Relaxed structures: P-3m1 BaMg2Sb2(0001) on Fm-3m GeTe(100)

7 cells of BaMg2Sb2(0001) on 8 of GeTe(100), with [1-100] along [011]; the film is strained by +1.6% and +0.6% in the plane and −0.7% along its normal. The learned potential PET-MAD placed the film on the substrate, for up to three pairs of terminations. DFT then relaxed up to 6 Å on each side of the interface, with the rest of the substrate held and the rest of the film rigid, and the same atoms of each slab alone.

The interface (21 Ba, 64 Ge, 42 Mg, 42 Sb and 64 Te atoms), relaxed in r2SCAN+rVV10:
233
Lattice="-8.4071 0 0 -4.2036 -16.8142 0 0 0 60.48" pbc="T T F"
Te -8.406 -12.73 7.601
Te -4.203 -12.73 7.601
Te -8.406 -8.527 7.601
Te -4.203 -8.527 7.601
Te -8.406 -4.323 7.601
Te -4.203 -4.323 7.601
Te -8.406 -0.12 7.601
Te -4.203 -0.12 7.601
Ge -10.508 -14.546 7.773
Ge -6.304 -14.546 7.773
Ge -10.508 -10.342 7.773
Ge -6.304 -10.342 7.773
Ge -6.304 -6.139 7.773
Ge -2.101 -6.139 7.773
Ge -6.304 -1.935 7.773
Ge -2.101 -1.935 7.773
Ge -8.411 -16.723 10.435
Ge -4.208 -16.723 10.435
Ge -8.411 -12.519 10.435
Ge -4.208 -12.519 10.435
Ge -8.411 -8.316 10.435
Ge -4.208 -8.316 10.435
Ge -8.411 -4.112 10.435
Ge -4.208 -4.112 10.435
Te -10.508 -14.813 10.555
Te -6.305 -14.813 10.555
Te -10.508 -10.61 10.555
Te -6.305 -10.61 10.555
Te -6.305 -6.406 10.555
Te -2.101 -6.406 10.555
Te -6.305 -2.202 10.555
Te -2.101 -2.202 10.555
Ge -10.509 -14.713 13.577
Ge -6.305 -14.713 13.577
Te -8.407 -12.611 13.577
Te -4.204 -12.611 13.577
Ge -10.509 -10.509 13.577
Ge -6.305 -10.509 13.577
Te -8.407 -8.407 13.577
Te -4.204 -8.407 13.577
Ge -6.305 -6.305 13.577
Ge -2.102 -6.305 13.577
Te -8.407 -4.204 13.577
Te -4.204 -4.204 13.577
Ge -6.305 -2.102 13.577
Ge -2.102 -2.102 13.577
Te -4.204 0 13.577
Te 0 0 13.577
Te -10.509 -14.713 16.55
Te -6.305 -14.713 16.55
Ge -8.407 -12.611 16.55
Ge -4.204 -12.611 16.55
Te -10.509 -10.509 16.55
Te -6.305 -10.509 16.55
Ge -8.407 -8.407 16.55
Ge -4.204 -8.407 16.55
Te -6.305 -6.305 16.55
Te -2.102 -6.305 16.55
Ge -8.407 -4.204 16.55
Ge -4.204 -4.204 16.55
Te -6.305 -2.102 16.55
Te -2.102 -2.102 16.55
Ge -4.204 0 16.55
Ge 0 0 16.55
Ge -10.509 -14.713 19.522
Ge -6.305 -14.713 19.522
Te -8.407 -12.611 19.522
Te -4.204 -12.611 19.522
Ge -10.509 -10.509 19.522
Ge -6.305 -10.509 19.522
Te -8.407 -8.407 19.522
Te -4.204 -8.407 19.522
Ge -6.305 -6.305 19.522
Ge -2.102 -6.305 19.522
Te -8.407 -4.204 19.522
Te -4.204 -4.204 19.522
Ge -6.305 -2.102 19.522
Ge -2.102 -2.102 19.522
Te -4.204 0 19.522
Te 0 0 19.522
Te -10.509 -14.713 22.494
Te -6.305 -14.713 22.494
Ge -8.407 -12.611 22.494
Ge -4.204 -12.611 22.494
Te -10.509 -10.509 22.494
Te -6.305 -10.509 22.494
Ge -8.407 -8.407 22.494
Ge -4.204 -8.407 22.494
Te -6.305 -6.305 22.494
Te -2.102 -6.305 22.494
Ge -8.407 -4.204 22.494
Ge -4.204 -4.204 22.494
Te -6.305 -2.102 22.494
Te -2.102 -2.102 22.494
Ge -4.204 0 22.494
Ge 0 0 22.494
Ge -6.103 -14.735 25.391
Te -4.25 -12.619 25.432
Ge -6.121 -10.515 25.384
Te -4.25 -8.41 25.432
Ge -6.103 -6.292 25.394
Te -0.044 -0.02 25.448
Te -4.248 -4.193 25.452
Ge -6.162 -2.101 25.474
Ge -1.954 -2.115 25.465
Te -8.47 -16.798 25.585
Ge -10.456 -14.72 25.608
Ge -2.045 -6.306 25.602
Te -8.469 -4.229 25.577
Te -8.485 -12.611 25.666
Ge -10.455 -10.513 25.655
Te -8.485 -8.415 25.661
Te -6.301 -14.709 28.327
Te -6.283 -10.514 28.33
Te -6.305 -6.321 28.327
Ge -8.214 -16.682 28.402
Ge -8.113 -12.579 28.397
Ge -8.117 -8.442 28.396
Ge -8.22 -4.34 28.406
Te -6.367 -2.177 28.364
Te -2.156 -2.039 28.359
Te -10.612 -14.775 28.493
Te -10.6 -10.514 28.52
Te -2.205 -6.252 28.491
Ge -4.007 -12.651 28.783
Ge -4.008 -8.363 28.783
Ge -4.033 -4.024 28.777
Ge -8.235 -0.169 28.775
Mg -9.637 -12.915 30.856
Mg -9.638 -8.061 30.858
Mg -1.268 -3.262 30.909
Mg -5.468 -0.901 30.9
Mg -5.659 -15.208 31.086
Mg -5.692 -10.494 31.13
Mg -5.655 -5.777 31.078
Sb -4.116 -12.844 31.652
Sb -4.116 -8.145 31.653
Sb -4.116 -3.391 31.656
Sb -8.317 -0.776 31.654
Sb -8.375 -15.338 31.873
Sb -8.402 -10.487 31.905
Sb -8.372 -5.638 31.866
Ba -11.141 -15.27 33.939
Ba -2.74 -10.491 33.947
Ba -2.733 -5.711 33.938
Ba -6.936 -3.264 33.923
Ba -2.734 -0.901 33.922
Ba -6.971 -12.892 33.954
Ba -6.97 -8.086 33.954
Sb -5.539 -15.294 36.103
Sb -9.743 -12.892 36.103
Sb -5.539 -10.49 36.103
Sb -9.743 -8.088 36.103
Sb -5.539 -5.686 36.103
Sb -1.335 -3.284 36.103
Sb -5.539 -0.882 36.103
Mg -8.337 -15.295 36.97
Mg -4.133 -12.893 36.97
Mg -8.337 -10.491 36.97
Mg -4.133 -8.089 36.97
Mg -8.337 -5.687 36.97
Mg -4.133 -3.285 36.97
Mg -8.337 -0.883 36.97
Mg -5.543 -15.295 38.992
Mg -9.747 -12.893 38.992
Mg -5.543 -10.491 38.992
Mg -9.747 -8.089 38.992
Mg -5.543 -5.687 38.992
Mg -1.339 -3.285 38.992
Mg -5.543 -0.883 38.992
Sb -8.343 -15.294 39.861
Sb -4.139 -12.892 39.861
Sb -8.343 -10.49 39.861
Sb -4.139 -8.088 39.861
Sb -8.343 -5.686 39.861
Sb -4.139 -3.284 39.861
Sb -8.343 -0.882 39.861
Ba -11.144 -15.295 42.031
Ba -6.941 -12.893 42.031
Ba -2.737 -10.491 42.031
Ba -6.941 -8.089 42.031
Ba -2.737 -5.687 42.031
Ba -6.941 -3.285 42.031
Ba -2.737 -0.883 42.031
Sb -5.539 -15.294 44.199
Sb -9.743 -12.892 44.199
Sb -5.539 -10.49 44.199
Sb -9.743 -8.088 44.199
Sb -5.539 -5.686 44.199
Sb -1.335 -3.284 44.199
Sb -5.539 -0.882 44.199
Mg -8.337 -15.295 45.066
Mg -4.133 -12.893 45.066
Mg -8.337 -10.491 45.066
Mg -4.133 -8.089 45.066
Mg -8.337 -5.687 45.066
Mg -4.133 -3.285 45.066
Mg -8.337 -0.883 45.066
Mg -5.543 -15.295 47.089
Mg -9.747 -12.893 47.089
Mg -5.543 -10.491 47.089
Mg -9.747 -8.089 47.089
Mg -5.543 -5.687 47.089
Mg -1.339 -3.285 47.089
Mg -5.543 -0.883 47.089
Sb -8.343 -15.294 47.957
Sb -4.139 -12.892 47.957
Sb -8.343 -10.49 47.957
Sb -4.139 -8.088 47.957
Sb -8.343 -5.686 47.957
Sb -4.139 -3.284 47.957
Sb -8.343 -0.882 47.957
Ba -11.137 -15.295 50.118
Ba -6.933 -12.892 50.118
Ba -2.73 -10.49 50.118
Ba -6.933 -8.088 50.118
Ba -2.73 -5.686 50.118
Ba -6.933 -3.284 50.118
Ba -2.73 -0.882 50.118
Sb -5.536 -15.299 52.404
Sb -9.739 -12.897 52.404
Sb -5.536 -10.495 52.404
Sb -9.74 -8.093 52.404
Sb -5.536 -5.691 52.404
Sb -1.332 -3.289 52.404
Sb -5.536 -0.887 52.404
Mg -8.334 -15.297 52.908
Mg -4.13 -12.895 52.908
Mg -8.334 -10.493 52.908
Mg -4.13 -8.091 52.908
Mg -8.334 -5.689 52.908
Mg -4.13 -3.287 52.908
Mg -8.334 -0.884 52.908

The strained slab of P-3m1 BaMg2Sb2(0001) alone (21 Ba, 42 Mg and 42 Sb atoms), relaxed in r2SCAN+rVV10:
105
Lattice="-8.4071 0 0 -4.2036 -16.8142 0 0 0 35.84" pbc="T T F"
Mg -5.564 -15.293 7.042
Mg -9.767 -12.891 7.041
Mg -5.565 -10.489 7.043
Mg -9.769 -8.087 7.042
Mg -5.563 -5.684 7.042
Mg -1.361 -3.284 7.041
Mg -5.564 -0.88 7.042
Sb -4.154 -12.892 7.55
Sb -8.358 -15.294 7.551
Sb -8.358 -10.49 7.554
Sb -4.155 -8.088 7.551
Sb -8.358 -5.686 7.552
Sb -4.155 -3.283 7.551
Sb -8.359 -0.881 7.552
Ba -11.158 -15.293 9.836
Ba -6.955 -12.891 9.833
Ba -2.751 -10.489 9.833
Ba -6.955 -8.087 9.836
Ba -2.751 -5.685 9.833
Ba -6.955 -3.283 9.834
Ba -2.751 -0.881 9.834
Sb -5.545 -15.294 11.993
Sb -9.749 -12.892 11.993
Sb -5.545 -10.49 11.993
Sb -9.749 -8.088 11.993
Sb -5.545 -5.686 11.993
Sb -1.342 -3.284 11.993
Sb -5.546 -0.882 11.993
Mg -8.343 -15.295 12.861
Mg -4.14 -12.893 12.861
Mg -8.343 -10.491 12.861
Mg -4.14 -8.089 12.861
Mg -8.343 -5.687 12.861
Mg -4.14 -3.285 12.861
Mg -8.343 -0.883 12.861
Mg -5.55 -15.295 14.883
Mg -9.753 -12.893 14.883
Mg -5.55 -10.491 14.883
Mg -9.753 -8.089 14.883
Mg -5.55 -5.687 14.883
Mg -1.346 -3.285 14.883
Mg -5.55 -0.883 14.883
Sb -8.349 -15.295 15.752
Sb -4.146 -12.893 15.752
Sb -8.349 -10.491 15.752
Sb -4.146 -8.088 15.752
Sb -8.349 -5.686 15.752
Sb -4.146 -3.284 15.752
Sb -8.349 -0.882 15.752
Ba -11.15 -15.295 17.922
Ba -6.947 -12.893 17.922
Ba -2.743 -10.491 17.922
Ba -6.947 -8.089 17.922
Ba -2.743 -5.687 17.922
Ba -6.947 -3.285 17.922
Ba -2.743 -0.883 17.922
Sb -5.545 -15.294 20.09
Sb -9.749 -12.892 20.09
Sb -5.545 -10.49 20.09
Sb -9.749 -8.088 20.09
Sb -5.545 -5.686 20.09
Sb -1.342 -3.284 20.09
Sb -5.546 -0.882 20.09
Mg -8.343 -15.295 20.957
Mg -4.14 -12.893 20.957
Mg -8.343 -10.491 20.957
Mg -4.14 -8.089 20.957
Mg -8.343 -5.687 20.957
Mg -4.14 -3.285 20.957
Mg -8.343 -0.883 20.957
Mg -5.55 -15.295 22.979
Mg -9.753 -12.893 22.979
Mg -5.55 -10.491 22.979
Mg -9.753 -8.089 22.979
Mg -5.55 -5.687 22.979
Mg -1.346 -3.285 22.979
Mg -5.55 -0.883 22.979
Sb -8.349 -15.295 23.848
Sb -4.146 -12.893 23.848
Sb -8.349 -10.491 23.848
Sb -4.146 -8.088 23.848
Sb -8.349 -5.686 23.848
Sb -4.146 -3.284 23.848
Sb -8.349 -0.882 23.848
Ba -11.143 -15.295 26.009
Ba -6.94 -12.893 26.009
Ba -2.736 -10.491 26.009
Ba -6.94 -8.088 26.009
Ba -2.736 -5.686 26.009
Ba -6.94 -3.284 26.009
Ba -2.736 -0.882 26.009
Sb -5.542 -15.299 28.294
Sb -9.746 -12.897 28.294
Sb -5.542 -10.495 28.294
Sb -9.746 -8.093 28.294
Sb -5.542 -5.691 28.294
Sb -1.339 -3.289 28.294
Sb -5.542 -0.887 28.294
Mg -8.34 -15.297 28.799
Mg -4.137 -12.895 28.799
Mg -8.34 -10.493 28.799
Mg -4.137 -8.091 28.799
Mg -8.34 -5.689 28.799
Mg -4.137 -3.287 28.799
Mg -8.34 -0.884 28.799
